Relaxed surfaces of Ti2CoBeAl2 (Cmcm)

Miller indices refer to the conventional cell with roughly a = 5.0 Å, b = 8.5 Å, c = 7.6 Å. A slab's termination, or an adsorbate's site, needn't be the most stable one. Unless it was free, the lattice is the bulk crystal's, which may come from another functional.

A (010) slab (12 Al, 6 Be, 6 Co and 12 Ti atoms, net moment 16.7 μB), relaxed in r2SCAN:
36
Lattice="5.0337 0 0 0 7.8419 0 0 0 25.7848" pbc="T T F"
Be 2.517 1.96 7.536
Ti 0 0.528 7.568
Ti 0 3.393 7.568
Al 1.264 5.881 7.976
Al 3.769 5.881 7.976
Co 2.517 0.008 8.674
Co 2.517 3.913 8.674
Al 1.266 1.96 9.529
Al 3.767 1.96 9.529
Be 2.517 5.881 10.083
Ti 0 4.383 10.16
Ti 0 7.38 10.16
Ti 2.517 0.438 11.481
Be 0 1.96 11.546
Ti 2.517 3.482 11.481
Al 1.27 5.881 12.23
Al 3.764 5.881 12.23
Co 0 0 12.892
Co 0 3.921 12.892
Al 1.27 1.96 13.555
Al 3.764 1.96 13.555
Be 0 5.881 14.239
Ti 2.517 4.359 14.304
Ti 2.517 7.403 14.304
Ti 0 0.462 15.625
Ti 0 3.459 15.625
Be 2.517 1.96 15.702
Al 1.266 5.881 16.256
Al 3.767 5.881 16.256
Co 2.517 3.929 17.11
Co 2.517 7.834 17.11
Al 1.264 1.96 17.809
Al 3.769 1.96 17.809
Ti 0 4.449 18.217
Be 2.517 5.881 18.249
Ti 0 7.314 18.217

A (111) slab (24 Al, 12 Be, 12 Co and 24 Ti atoms, net moment 27.3 μB), relaxed in r2SCAN:
72
Lattice="9.2051 0 0 -2.2964 9.3637 0 0 0 25.9972" pbc="T T F"
Al 1.585 1.554 7.536
Al 0.6 6.326 7.593
Co 6.377 9.158 7.831
Be 1.269 3.87 7.93
Be -0.039 8.557 7.864
Ti 2.521 8.121 8.343
Ti 3.691 3.259 8.385
Al 5.736 1.43 8.726
Al 4.518 6.154 8.729
Ti 8.35 2.018 8.972
Ti 7.169 6.88 8.967
Co 3.351 0.783 9.09
Co 2.199 5.434 9.148
Al -0.202 4.805 9.464
Al 1.05 0.145 9.605
Ti 6.288 4.042 9.71
Ti 5.122 8.74 9.837
Ti 0.572 7.428 10.246
Ti 1.712 2.769 10.26
Be 4.429 2.269 10.745
Be 3.239 6.959 10.707
Al 3.811 4.66 10.775
Al 2.633 9.338 10.775
Co 5.552 6.356 11.044
Co 6.74 1.554 11.059
Al 8.376 3.325 11.423
Be 7.799 5.658 11.398
Be -0.17 1.007 11.498
Al -1.905 8.001 11.491
Ti 1.254 5.163 11.944
Ti 2.444 0.462 11.984
Ti 5.854 3.827 12.583
Al 3.13 3.151 12.68
Al 1.992 7.805 12.678
Ti 4.709 8.464 12.655
Co 0.786 2.553 13.005
Co -0.303 7.044 12.993
Ti 4.98 1.133 13.343
Al 7.697 1.791 13.319
Al 6.559 6.446 13.317
Ti 3.835 5.77 13.414
Ti -1.961 9.135 14.013
Ti -0.77 4.434 14.053
Al 2.388 1.596 14.506
Be 0.654 8.59 14.499
Be 1.89 3.939 14.599
Al 1.312 6.272 14.574
Co 2.948 8.043 14.938
Co 4.136 3.241 14.953
Al 7.055 0.259 15.222
Al 5.878 4.937 15.222
Be 6.449 2.637 15.291
Be 5.26 7.328 15.252
Ti -1.228 6.828 15.738
Ti -0.089 2.169 15.751
Ti 4.567 0.857 16.161
Ti 3.401 5.555 16.287
Al 1.73 0.089 16.392
Al 0.685 4.792 16.533
Co 7.489 4.163 16.849
Co 6.337 8.814 16.907
Ti 2.52 2.717 17.03
Ti 1.338 7.578 17.025
Al 5.17 3.443 17.268
Al 3.952 8.167 17.271
Ti 5.998 6.338 17.612
Ti 7.167 1.476 17.655
Be 0.523 1.04 18.133
Be -0.785 5.727 18.067
Co 3.311 0.439 18.166
Al -0.117 3.271 18.405
Al -1.102 8.043 18.461
